Relaxed structures from a DFT study of the reaction Cl* + H* → HCl(g) (recombinative desorption) at two neighbouring rebonded atoms at a step's foot (Ge-Cl and Ge-H) on otherwise Cl-covered Si(001)-2×1 with rebonded SB steps

They can include metastable forms and reference structures, such as a clean host or a free molecule. Learned potentials proposed many of the starting structures, and made any amorphous part.

A slab (Cl26Ge2H66Si202), relaxed in r2SCAN+rVV10 with the first 128 atoms held:
296
Lattice="15.3748 0 0 0 30.7495 0 0 0 22.5" pbc="T T F"
H 1.922 0.789 6
H 5.766 0.789 6
H 9.609 0.789 6
H 13.453 0.789 6
H 1.922 3.055 6
H 5.766 3.055 6
H 9.609 3.055 6
H 13.453 3.055 6
H 1.922 4.633 6
H 5.766 4.633 6
H 9.609 4.633 6
H 13.453 4.633 6
H 1.922 6.899 6
H 5.766 6.899 6
H 9.609 6.899 6
H 13.453 6.899 6
H 1.922 8.476 6
H 5.766 8.476 6
H 9.609 8.476 6
H 13.453 8.476 6
H 1.922 10.742 6
H 5.766 10.742 6
H 9.609 10.742 6
H 13.453 10.742 6
H 1.922 12.32 6
H 5.766 12.32 6
H 9.609 12.32 6
H 13.453 12.32 6
H 1.922 14.586 6
H 5.766 14.586 6
H 9.609 14.586 6
H 13.453 14.586 6
H 1.922 16.164 6
H 5.766 16.164 6
H 9.609 16.164 6
H 13.453 16.164 6
H 1.922 18.43 6
H 5.766 18.43 6
H 9.609 18.43 6
H 13.453 18.43 6
H 1.922 20.007 6
H 5.766 20.007 6
H 9.609 20.007 6
H 13.453 20.007 6
H 1.922 22.273 6
H 5.766 22.273 6
H 9.609 22.273 6
H 13.453 22.273 6
H 1.922 23.851 6
H 5.766 23.851 6
H 9.609 23.851 6
H 13.453 23.851 6
H 1.922 26.117 6
H 5.766 26.117 6
H 9.609 26.117 6
H 13.453 26.117 6
H 1.922 27.695 6
H 5.766 27.695 6
H 9.609 27.695 6
H 13.453 27.695 6
H 1.922 29.961 6
H 5.766 29.961 6
H 9.609 29.961 6
H 13.453 29.961 6
Si 1.922 1.922 6.968
Si 5.766 1.922 6.968
Si 9.609 1.922 6.968
Si 13.453 1.922 6.968
Si 1.922 5.766 6.968
Si 5.766 5.766 6.968
Si 9.609 5.766 6.968
Si 13.453 5.766 6.968
Si 1.922 9.609 6.968
Si 5.766 9.609 6.968
Si 9.609 9.609 6.968
Si 13.453 9.609 6.968
Si 1.922 13.453 6.968
Si 5.766 13.453 6.968
Si 9.609 13.453 6.968
Si 13.453 13.453 6.968
Si 1.922 17.297 6.968
Si 5.766 17.297 6.968
Si 9.609 17.297 6.968
Si 13.453 17.297 6.968
Si 1.922 21.14 6.968
Si 5.766 21.14 6.968
Si 9.609 21.14 6.968
Si 13.453 21.14 6.968
Si 1.922 24.984 6.968
Si 5.766 24.984 6.968
Si 9.609 24.984 6.968
Si 13.453 24.984 6.968
Si 1.922 28.828 6.968
Si 5.766 28.828 6.968
Si 9.609 28.828 6.968
Si 13.453 28.828 6.968
Si 0 1.922 8.327
Si 3.844 1.922 8.327
Si 7.687 1.922 8.327
Si 11.531 1.922 8.327
Si 0 5.766 8.327
Si 3.844 5.766 8.327
Si 7.687 5.766 8.327
Si 11.531 5.766 8.327
Si 0 9.609 8.327
Si 3.844 9.609 8.327
Si 7.687 9.609 8.327
Si 11.531 9.609 8.327
Si 0 13.453 8.327
Si 3.844 13.453 8.327
Si 7.687 13.453 8.327
Si 11.531 13.453 8.327
Si 0 17.297 8.327
Si 3.844 17.297 8.327
Si 7.687 17.297 8.327
Si 11.531 17.297 8.327
Si 0 21.14 8.327
Si 3.844 21.14 8.327
Si 7.687 21.14 8.327
Si 11.531 21.14 8.327
Si 0 24.984 8.327
Si 3.844 24.984 8.327
Si 7.687 24.984 8.327
Si 11.531 24.984 8.327
Si 0 28.828 8.327
Si 3.844 28.828 8.327
Si 7.687 28.828 8.327
Si 11.531 28.828 8.327
Si 0 3.843 9.632
Si 3.843 3.843 9.632
Si 7.687 3.843 9.632
Si 11.531 3.843 9.632
Si 3.86 11.529 9.619
Si 7.673 11.528 9.622
Si 11.546 11.528 9.622
Si 15.359 11.529 9.619
Si 3.86 26.909 9.619
Si 7.671 26.909 9.619
Si 11.547 26.909 9.619
Si 15.359 26.909 9.619
Si 3.869 15.381 9.669
Si 7.664 15.381 9.67
Si 11.555 15.38 9.67
Si 15.35 15.381 9.669
Si 3.876 19.218 9.708
Si 7.655 19.219 9.708
Si 11.564 19.219 9.708
Si 15.343 19.218 9.708
Si 3.868 23.056 9.669
Si 7.663 23.056 9.669
Si 11.556 23.056 9.669
Si 15.35 23.056 9.669
Si -0.001 7.719 9.787
Si 3.844 7.719 9.787
Si 7.685 7.72 9.789
Si 11.534 7.72 9.789
Si 3.846 30.717 9.789
Si 7.686 30.717 9.789
Si 11.533 30.717 9.789
Si 15.373 30.717 9.789
Si 1.922 11.513 10.886
Si 9.609 11.509 10.891
Si 1.922 26.921 10.885
Si 9.609 26.921 10.885
Si 1.922 3.842 10.953
Si 5.765 3.842 10.953
Si 9.609 3.84 10.951
Si 13.453 3.842 10.953
Si 5.764 11.584 10.958
Si 13.455 11.584 10.958
Si 1.922 15.389 10.952
Si 9.61 15.384 10.956
Si 1.922 19.218 11.003
Si 9.609 19.218 11.002
Si 1.922 23.047 10.954
Si 9.609 23.048 10.953
Si 5.765 26.85 10.957
Si 13.453 26.85 10.957
Si 5.766 15.428 11.071
Si 13.453 15.427 11.071
Si 5.765 23.008 11.071
Si 13.453 23.008 11.071
Si 1.922 7.766 11.225
Si 5.762 7.783 11.233
Si 9.61 7.767 11.225
Si 13.457 7.784 11.233
Si 5.765 19.219 11.167
Si 13.453 19.218 11.167
Si 1.922 30.669 11.224
Si 5.766 30.652 11.234
Si 9.609 30.669 11.225
Si 13.453 30.652 11.234
Si 1.922 13.418 12.184
Si 9.61 13.413 12.192
Si 1.922 25.018 12.186
Si 9.609 25.019 12.186
Si 5.766 13.474 12.343
Si 13.453 13.473 12.343
Si 1.922 17.275 12.308
Si 9.609 17.276 12.307
Si 1.922 21.16 12.308
Si 9.609 21.161 12.308
Si 5.766 24.962 12.341
Si 13.453 24.962 12.341
Si 1.922 1.99 12.424
Si 5.766 1.984 12.423
Si 9.609 1.99 12.425
Si 13.453 1.984 12.423
Si 1.922 5.695 12.424
Si 5.764 5.701 12.419
Si 9.609 5.694 12.418
Si 13.455 5.701 12.42
Si 1.922 9.843 12.528
Si 9.61 9.841 12.523
Si 5.745 9.871 12.542
Si 13.474 9.871 12.542
Si 5.766 17.275 12.546
Si 13.453 17.275 12.546
Si 5.765 21.162 12.547
Si 13.453 21.162 12.547
Si 1.922 28.591 12.524
Si 5.766 28.563 12.547
Si 9.609 28.591 12.524
Si 13.453 28.563 12.547
Si -0.001 2.629 13.632
Si 3.845 2.628 13.632
Si 7.686 2.631 13.632
Si 11.533 2.63 13.632
Si -0.001 5.055 13.631
Si 3.845 5.054 13.631
Si 7.686 5.057 13.625
Si 11.533 5.056 13.625
Si 0.054 13.131 13.581
Si 3.791 13.131 13.581
Si 7.738 13.149 13.589
Si 11.481 13.149 13.589
Si 0.052 25.305 13.583
Si 3.792 25.305 13.583
Si 7.739 25.306 13.582
Si 11.479 25.306 13.582
Si 0.024 10.628 13.73
Si 3.82 10.628 13.73
Si 0.019 27.808 13.735
Si 3.824 27.808 13.735
Si 7.707 27.809 13.735
Si 11.512 27.809 13.735
Ge 7.697 10.611 13.787
Ge 11.523 10.611 13.788
Si 0.104 17.18 13.801
Si 3.74 17.18 13.8
Si 7.792 17.189 13.8
Si 11.427 17.189 13.8
Si 0.104 21.256 13.801
Si 3.739 21.257 13.801
Si 7.792 21.26 13.8
Si 11.427 21.26 13.8
Si 0.702 15.065 14.903
Si 3.142 15.065 14.903
Si 8.389 15.081 14.907
Si 10.83 15.081 14.907
Si 0.702 23.371 14.904
Si 3.142 23.371 14.904
Si 8.389 23.374 14.904
Si 10.83 23.374 14.904
Si 0.706 19.218 14.978
Si 3.138 19.218 14.977
Si 8.393 19.225 14.977
Si 10.825 19.225 14.978
H 7.707 10.099 15.232
H 11.512 10.099 15.233
Cl 0 1.915 15.566
Cl 3.844 1.913 15.565
Cl 7.687 1.921 15.568
Cl 11.532 1.917 15.566
Cl 0 5.77 15.565
Cl 3.844 5.769 15.565
Cl 7.687 5.783 15.558
Cl 11.53 5.78 15.558
Cl 3.859 9.94 15.68
Cl 15.361 9.941 15.681
Cl 0.018 28.5 15.68
Cl 3.826 28.5 15.68
Cl 7.705 28.5 15.68
Cl 11.513 28.5 15.68
Cl 0.042 15.089 16.858
Cl 3.801 15.089 16.857
Cl 7.731 15.107 16.863
Cl 11.488 15.106 16.863
Cl 0.035 19.217 16.928
Cl 3.809 19.218 16.927
Cl 7.721 19.222 16.927
Cl 11.497 19.222 16.927
Cl 0.043 23.347 16.858
Cl 3.801 23.347 16.858
Cl 7.731 23.348 16.858
Cl 11.487 23.348 16.858

A slab (Cl26Ge2H64Si202), relaxed in r2SCAN+rVV10 with the first 128 atoms held:
294
Lattice="15.3748 0 0 0 30.7495 0 0 0 22.5" pbc="T T F"
H 1.922 0.789 6
H 5.766 0.789 6
H 9.609 0.789 6
H 13.453 0.789 6
H 1.922 3.055 6
H 5.766 3.055 6
H 9.609 3.055 6
H 13.453 3.055 6
H 1.922 4.633 6
H 5.766 4.633 6
H 9.609 4.633 6
H 13.453 4.633 6
H 1.922 6.899 6
H 5.766 6.899 6
H 9.609 6.899 6
H 13.453 6.899 6
H 1.922 8.476 6
H 5.766 8.476 6
H 9.609 8.476 6
H 13.453 8.476 6
H 1.922 10.742 6
H 5.766 10.742 6
H 9.609 10.742 6
H 13.453 10.742 6
H 1.922 12.32 6
H 5.766 12.32 6
H 9.609 12.32 6
H 13.453 12.32 6
H 1.922 14.586 6
H 5.766 14.586 6
H 9.609 14.586 6
H 13.453 14.586 6
H 1.922 16.164 6
H 5.766 16.164 6
H 9.609 16.164 6
H 13.453 16.164 6
H 1.922 18.43 6
H 5.766 18.43 6
H 9.609 18.43 6
H 13.453 18.43 6
H 1.922 20.007 6
H 5.766 20.007 6
H 9.609 20.007 6
H 13.453 20.007 6
H 1.922 22.273 6
H 5.766 22.273 6
H 9.609 22.273 6
H 13.453 22.273 6
H 1.922 23.851 6
H 5.766 23.851 6
H 9.609 23.851 6
H 13.453 23.851 6
H 1.922 26.117 6
H 5.766 26.117 6
H 9.609 26.117 6
H 13.453 26.117 6
H 1.922 27.695 6
H 5.766 27.695 6
H 9.609 27.695 6
H 13.453 27.695 6
H 1.922 29.961 6
H 5.766 29.961 6
H 9.609 29.961 6
H 13.453 29.961 6
Si 1.922 1.922 6.968
Si 5.766 1.922 6.968
Si 9.609 1.922 6.968
Si 13.453 1.922 6.968
Si 1.922 5.766 6.968
Si 5.766 5.766 6.968
Si 9.609 5.766 6.968
Si 13.453 5.766 6.968
Si 1.922 9.609 6.968
Si 5.766 9.609 6.968
Si 9.609 9.609 6.968
Si 13.453 9.609 6.968
Si 1.922 13.453 6.968
Si 5.766 13.453 6.968
Si 9.609 13.453 6.968
Si 13.453 13.453 6.968
Si 1.922 17.297 6.968
Si 5.766 17.297 6.968
Si 9.609 17.297 6.968
Si 13.453 17.297 6.968
Si 1.922 21.14 6.968
Si 5.766 21.14 6.968
Si 9.609 21.14 6.968
Si 13.453 21.14 6.968
Si 1.922 24.984 6.968
Si 5.766 24.984 6.968
Si 9.609 24.984 6.968
Si 13.453 24.984 6.968
Si 1.922 28.828 6.968
Si 5.766 28.828 6.968
Si 9.609 28.828 6.968
Si 13.453 28.828 6.968
Si 0 1.922 8.327
Si 3.844 1.922 8.327
Si 7.687 1.922 8.327
Si 11.531 1.922 8.327
Si 0 5.766 8.327
Si 3.844 5.766 8.327
Si 7.687 5.766 8.327
Si 11.531 5.766 8.327
Si 0 9.609 8.327
Si 3.844 9.609 8.327
Si 7.687 9.609 8.327
Si 11.531 9.609 8.327
Si 0 13.453 8.327
Si 3.844 13.453 8.327
Si 7.687 13.453 8.327
Si 11.531 13.453 8.327
Si 0 17.297 8.327
Si 3.844 17.297 8.327
Si 7.687 17.297 8.327
Si 11.531 17.297 8.327
Si 0 21.14 8.327
Si 3.844 21.14 8.327
Si 7.687 21.14 8.327
Si 11.531 21.14 8.327
Si 0 24.984 8.327
Si 3.844 24.984 8.327
Si 7.687 24.984 8.327
Si 11.531 24.984 8.327
Si 0 28.828 8.327
Si 3.844 28.828 8.327
Si 7.687 28.828 8.327
Si 11.531 28.828 8.327
Si 0.001 3.843 9.632
Si 3.844 3.843 9.631
Si 7.685 3.843 9.631
Si 11.531 3.843 9.631
Si 3.872 11.53 9.619
Si 7.676 11.524 9.637
Si 11.529 11.527 9.631
Si 15.368 11.528 9.616
Si 3.86 26.909 9.618
Si 7.671 26.909 9.618
Si 11.547 26.909 9.619
Si 15.359 26.909 9.619
Si 3.871 15.382 9.667
Si 7.66 15.383 9.67
Si 11.554 15.382 9.669
Si 15.355 15.383 9.667
Si 3.876 19.219 9.707
Si 7.653 19.22 9.707
Si 11.564 19.219 9.708
Si 15.343 19.219 9.708
Si 3.868 23.056 9.669
Si 7.662 23.056 9.669
Si 11.556 23.056 9.669
Si 15.351 23.056 9.669
Si 0.007 7.715 9.78
Si 3.847 7.717 9.786
Si 7.675 7.715 9.786
Si 11.528 7.718 9.785
Si 3.846 30.718 9.788
Si 7.685 30.718 9.789
Si 11.533 30.718 9.789
Si 15.373 30.718 9.789
Si 9.608 3.836 10.949
Si 1.93 11.513 10.883
Si 9.61 11.511 10.947
Si 13.448 11.596 10.945
Si 1.922 26.921 10.885
Si 9.609 26.923 10.884
Si 1.922 3.842 10.953
Si 5.765 3.844 10.954
Si 13.453 3.838 10.951
Si 5.771 11.579 10.971
Si 1.925 15.389 10.952
Si 9.607 15.396 10.954
Si 1.922 19.219 11.002
Si 9.608 19.224 10.999
Si 1.922 23.048 10.954
Si 9.609 23.051 10.952
Si 5.765 26.851 10.957
Si 13.453 26.851 10.957
Si 5.765 15.424 11.075
Si 13.456 15.441 11.064
Si 5.765 23.009 11.07
Si 13.453 23.01 11.07
Si 1.923 7.765 11.222
Si 5.757 7.798 11.236
Si 9.603 7.755 11.216
Si 13.459 7.763 11.21
Si 5.764 19.22 11.166
Si 13.453 19.222 11.167
Si 1.922 30.669 11.224
Si 5.765 30.653 11.234
Si 9.609 30.669 11.224
Si 13.453 30.652 11.234
Si 1.931 13.417 12.182
Si 9.575 13.441 12.211
Si 1.922 25.019 12.186
Si 9.609 25.021 12.185
Si 5.779 13.473 12.349
Si 13.467 13.488 12.333
Si 1.924 17.276 12.308
Si 9.605 17.285 12.307
Si 1.922 21.161 12.308
Si 9.609 21.166 12.307
Si 5.765 24.963 12.341
Si 13.453 24.963 12.341
Si 1.922 1.99 12.424
Si 5.765 1.985 12.421
Si 9.608 1.989 12.425
Si 13.453 1.983 12.423
Si 1.923 5.695 12.423
Si 5.762 5.708 12.414
Si 9.605 5.689 12.415
Si 13.456 5.695 12.419
Si 1.925 9.842 12.524
Si 13.503 9.842 12.508
Si 5.765 17.277 12.544
Si 13.454 17.281 12.548
Si 5.765 21.165 12.546
Si 13.454 21.166 12.547
Si 1.922 28.591 12.524
Si 5.765 28.564 12.547
Si 9.609 28.593 12.523
Si 13.453 28.563 12.547
Si 9.463 9.783 12.568
Si 5.79 9.871 12.553
Ge 11.473 10.68 13.502
Si -0.001 2.628 13.632
Si 3.845 2.63 13.631
Si 7.684 2.632 13.631
Si 11.532 2.631 13.631
Si 0.001 5.054 13.63
Si 3.847 5.056 13.629
Si 7.681 5.058 13.624
Si 11.53 5.058 13.622
Si 0.06 13.136 13.577
Si 3.799 13.121 13.579
Si 7.731 13.148 13.626
Si 11.479 13.228 13.56
Si 0.052 25.306 13.583
Si 3.792 25.306 13.583
Si 7.739 25.311 13.581
Si 11.48 25.31 13.582
Si 0.028 10.637 13.725
Si 3.838 10.611 13.714
Si 0.019 27.809 13.735
Si 3.825 27.809 13.735
Si 7.706 27.812 13.734
Si 11.512 27.811 13.734
Si 0.106 17.182 13.8
Si 3.741 17.178 13.8
Si 7.789 17.206 13.802
Si 11.425 17.207 13.797
Si 0.105 21.258 13.801
Si 3.74 21.257 13.801
Si 7.791 21.271 13.799
Si 11.427 21.27 13.798
Ge 7.651 10.529 14.054
Si 0.707 15.068 14.903
Si 3.148 15.058 14.899
Si 8.365 15.1 14.901
Si 10.806 15.122 14.922
Si 0.702 23.372 14.904
Si 3.143 23.372 14.904
Si 8.389 23.381 14.903
Si 10.829 23.381 14.904
Si 0.707 19.22 14.978
Si 3.139 19.217 14.977
Si 8.39 19.24 14.976
Si 10.822 19.24 14.978
Cl 0 1.914 15.565
Cl 3.843 1.915 15.564
Cl 7.686 1.92 15.566
Cl 11.531 1.925 15.567
Cl 3.844 5.769 15.563
Cl 7.69 5.784 15.555
Cl 11.529 5.784 15.554
Cl 15.373 5.771 15.564
Cl 3.845 9.927 15.668
Cl 15.342 9.942 15.67
Cl 0.018 28.5 15.68
Cl 3.826 28.5 15.68
Cl 7.705 28.503 15.679
Cl 11.513 28.503 15.679
Cl 0.044 15.087 16.855
Cl 3.8 15.087 16.856
Cl 7.715 15.142 16.862
Cl 11.481 15.13 16.869
Cl 0.035 19.218 16.927
Cl 3.809 19.218 16.927
Cl 7.719 19.237 16.926
Cl 11.498 19.232 16.926
Cl 0.043 23.347 16.858
Cl 3.801 23.347 16.858
Cl 7.729 23.354 16.857
Cl 11.489 23.352 16.857

A slab (Cl26Ge2H64Si202), relaxed in r2SCAN+rVV10 with the first 128 atoms held:
294
Lattice="15.3748 0 0 0 30.7495 0 0 0 22.5" pbc="T T F"
H 1.922 0.789 6
H 5.766 0.789 6
H 9.609 0.789 6
H 13.453 0.789 6
H 1.922 3.055 6
H 5.766 3.055 6
H 9.609 3.055 6
H 13.453 3.055 6
H 1.922 4.633 6
H 5.766 4.633 6
H 9.609 4.633 6
H 13.453 4.633 6
H 1.922 6.899 6
H 5.766 6.899 6
H 9.609 6.899 6
H 13.453 6.899 6
H 1.922 8.476 6
H 5.766 8.476 6
H 9.609 8.476 6
H 13.453 8.476 6
H 1.922 10.742 6
H 5.766 10.742 6
H 9.609 10.742 6
H 13.453 10.742 6
H 1.922 12.32 6
H 5.766 12.32 6
H 9.609 12.32 6
H 13.453 12.32 6
H 1.922 14.586 6
H 5.766 14.586 6
H 9.609 14.586 6
H 13.453 14.586 6
H 1.922 16.164 6
H 5.766 16.164 6
H 9.609 16.164 6
H 13.453 16.164 6
H 1.922 18.43 6
H 5.766 18.43 6
H 9.609 18.43 6
H 13.453 18.43 6
H 1.922 20.007 6
H 5.766 20.007 6
H 9.609 20.007 6
H 13.453 20.007 6
H 1.922 22.273 6
H 5.766 22.273 6
H 9.609 22.273 6
H 13.453 22.273 6
H 1.922 23.851 6
H 5.766 23.851 6
H 9.609 23.851 6
H 13.453 23.851 6
H 1.922 26.117 6
H 5.766 26.117 6
H 9.609 26.117 6
H 13.453 26.117 6
H 1.922 27.695 6
H 5.766 27.695 6
H 9.609 27.695 6
H 13.453 27.695 6
H 1.922 29.961 6
H 5.766 29.961 6
H 9.609 29.961 6
H 13.453 29.961 6
Si 1.922 1.922 6.968
Si 5.766 1.922 6.968
Si 9.609 1.922 6.968
Si 13.453 1.922 6.968
Si 1.922 5.766 6.968
Si 5.766 5.766 6.968
Si 9.609 5.766 6.968
Si 13.453 5.766 6.968
Si 1.922 9.609 6.968
Si 5.766 9.609 6.968
Si 9.609 9.609 6.968
Si 13.453 9.609 6.968
Si 1.922 13.453 6.968
Si 5.766 13.453 6.968
Si 9.609 13.453 6.968
Si 13.453 13.453 6.968
Si 1.922 17.297 6.968
Si 5.766 17.297 6.968
Si 9.609 17.297 6.968
Si 13.453 17.297 6.968
Si 1.922 21.14 6.968
Si 5.766 21.14 6.968
Si 9.609 21.14 6.968
Si 13.453 21.14 6.968
Si 1.922 24.984 6.968
Si 5.766 24.984 6.968
Si 9.609 24.984 6.968
Si 13.453 24.984 6.968
Si 1.922 28.828 6.968
Si 5.766 28.828 6.968
Si 9.609 28.828 6.968
Si 13.453 28.828 6.968
Si 0 1.922 8.327
Si 3.844 1.922 8.327
Si 7.687 1.922 8.327
Si 11.531 1.922 8.327
Si 0 5.766 8.327
Si 3.844 5.766 8.327
Si 7.687 5.766 8.327
Si 11.531 5.766 8.327
Si 0 9.609 8.327
Si 3.844 9.609 8.327
Si 7.687 9.609 8.327
Si 11.531 9.609 8.327
Si 0 13.453 8.327
Si 3.844 13.453 8.327
Si 7.687 13.453 8.327
Si 11.531 13.453 8.327
Si 0 17.297 8.327
Si 3.844 17.297 8.327
Si 7.687 17.297 8.327
Si 11.531 17.297 8.327
Si 0 21.14 8.327
Si 3.844 21.14 8.327
Si 7.687 21.14 8.327
Si 11.531 21.14 8.327
Si 0 24.984 8.327
Si 3.844 24.984 8.327
Si 7.687 24.984 8.327
Si 11.531 24.984 8.327
Si 0 28.828 8.327
Si 3.844 28.828 8.327
Si 7.687 28.828 8.327
Si 11.531 28.828 8.327
Si 0 3.843 9.632
Si 3.843 3.843 9.632
Si 7.687 3.843 9.631
Si 11.532 3.843 9.631
Si 3.861 11.529 9.619
Si 7.678 11.526 9.63
Si 11.54 11.526 9.63
Si 15.357 11.529 9.619
Si 3.86 26.909 9.619
Si 7.671 26.909 9.619
Si 11.547 26.909 9.619
Si 15.359 26.909 9.619
Si 3.867 15.382 9.668
Si 7.662 15.381 9.669
Si 11.556 15.381 9.669
Si 15.351 15.382 9.668
Si 3.876 19.219 9.708
Si 7.654 19.219 9.708
Si 11.564 19.219 9.708
Si 15.343 19.219 9.708
Si 3.868 23.056 9.669
Si 7.663 23.056 9.669
Si 11.556 23.056 9.669
Si 15.351 23.056 9.669
Si 0.002 7.717 9.784
Si 3.842 7.717 9.784
Si 7.683 7.718 9.787
Si 11.535 7.718 9.787
Si 3.846 30.717 9.789
Si 7.685 30.717 9.789
Si 11.533 30.717 9.789
Si 15.373 30.717 9.789
Si 1.922 11.513 10.884
Si 9.609 11.508 10.922
Si 1.922 26.921 10.885
Si 9.609 26.922 10.884
Si 1.922 3.842 10.953
Si 5.765 3.84 10.953
Si 9.609 3.838 10.951
Si 13.453 3.84 10.953
Si 5.769 11.585 10.961
Si 13.449 11.585 10.961
Si 1.922 15.389 10.953
Si 9.609 15.392 10.955
Si 1.922 19.218 11.003
Si 9.609 19.222 11
Si 1.922 23.047 10.954
Si 9.609 23.05 10.952
Si 5.765 26.85 10.957
Si 13.453 26.85 10.957
Si 5.764 15.431 11.07
Si 13.455 15.431 11.07
Si 5.765 23.009 11.07
Si 13.453 23.009 11.07
Si 1.922 7.765 11.223
Si 5.759 7.778 11.226
Si 9.609 7.758 11.218
Si 13.459 7.778 11.226
Si 5.765 19.22 11.166
Si 13.454 19.22 11.166
Si 1.922 30.669 11.224
Si 5.765 30.652 11.234
Si 9.609 30.669 11.224
Si 13.453 30.652 11.234
Si 1.922 13.416 12.183
Si 9.609 13.428 12.2
Si 1.922 25.019 12.186
Si 9.609 25.02 12.185
Si 5.761 13.478 12.342
Si 13.458 13.478 12.342
Si 1.922 17.275 12.308
Si 9.609 17.282 12.307
Si 1.922 21.161 12.308
Si 9.609 21.165 12.307
Si 5.765 24.963 12.341
Si 13.453 24.963 12.341
Si 1.922 1.989 12.424
Si 5.765 1.983 12.423
Si 9.609 1.989 12.425
Si 13.453 1.983 12.423
Si 1.922 5.694 12.423
Si 5.763 5.699 12.419
Si 9.609 5.69 12.417
Si 13.455 5.699 12.419
Si 1.922 9.842 12.524
Si 9.609 9.807 12.54
Si 5.739 9.857 12.534
Si 13.479 9.857 12.534
Si 5.764 17.278 12.546
Si 13.454 17.278 12.546
Si 5.765 21.165 12.546
Si 13.454 21.165 12.546
Si 1.922 28.591 12.524
Si 5.765 28.563 12.547
Si 9.609 28.592 12.523
Si 13.453 28.563 12.547
Si -0.001 2.628 13.632
Si 3.845 2.628 13.632
Si 7.685 2.63 13.632
Si 11.533 2.63 13.632
Si -0.001 5.054 13.631
Si 3.845 5.054 13.631
Si 7.685 5.056 13.625
Si 11.533 5.056 13.625
Si 0.055 13.128 13.582
Si 3.789 13.128 13.582
Si 7.735 13.184 13.588
Si 11.484 13.184 13.588
Si 0.052 25.305 13.583
Si 3.792 25.305 13.583
Si 7.739 25.309 13.582
Si 11.48 25.309 13.582
Si 0.024 10.623 13.726
Si 3.82 10.623 13.726
Si 0.019 27.808 13.735
Si 3.824 27.808 13.735
Si 7.707 27.811 13.734
Si 11.512 27.811 13.734
Ge 7.689 10.616 13.782
Ge 11.529 10.616 13.782
Si 0.105 17.18 13.801
Si 3.739 17.18 13.801
Si 7.791 17.203 13.799
Si 11.427 17.203 13.799
Si 0.105 21.257 13.801
Si 3.739 21.257 13.801
Si 7.791 21.268 13.799
Si 11.427 21.268 13.799
Si 0.702 15.064 14.903
Si 3.142 15.064 14.903
Si 8.389 15.105 14.912
Si 10.83 15.105 14.912
Si 0.702 23.372 14.904
Si 3.142 23.372 14.904
Si 8.389 23.379 14.904
Si 10.829 23.379 14.904
Si 0.706 19.218 14.978
Si 3.138 19.218 14.978
Si 8.393 19.236 14.978
Si 10.825 19.236 14.978
Cl 0 1.913 15.565
Cl 3.844 1.913 15.565
Cl 7.687 1.92 15.567
Cl 11.532 1.919 15.567
Cl -0.001 5.768 15.565
Cl 3.844 5.768 15.565
Cl 7.688 5.779 15.558
Cl 11.53 5.779 15.558
Cl 3.855 9.933 15.675
Cl 15.364 9.934 15.675
Cl 0.018 28.5 15.68
Cl 3.826 28.5 15.68
Cl 7.705 28.502 15.679
Cl 11.513 28.502 15.679
Cl 0.044 15.088 16.858
Cl 3.8 15.088 16.858
Cl 7.728 15.128 16.866
Cl 11.491 15.128 16.866
Cl 0.035 19.219 16.928
Cl 3.809 19.219 16.928
Cl 7.721 19.231 16.927
Cl 11.498 19.231 16.927
Cl 0.043 23.347 16.859
Cl 3.801 23.347 16.859
Cl 7.73 23.352 16.857
Cl 11.489 23.352 16.857
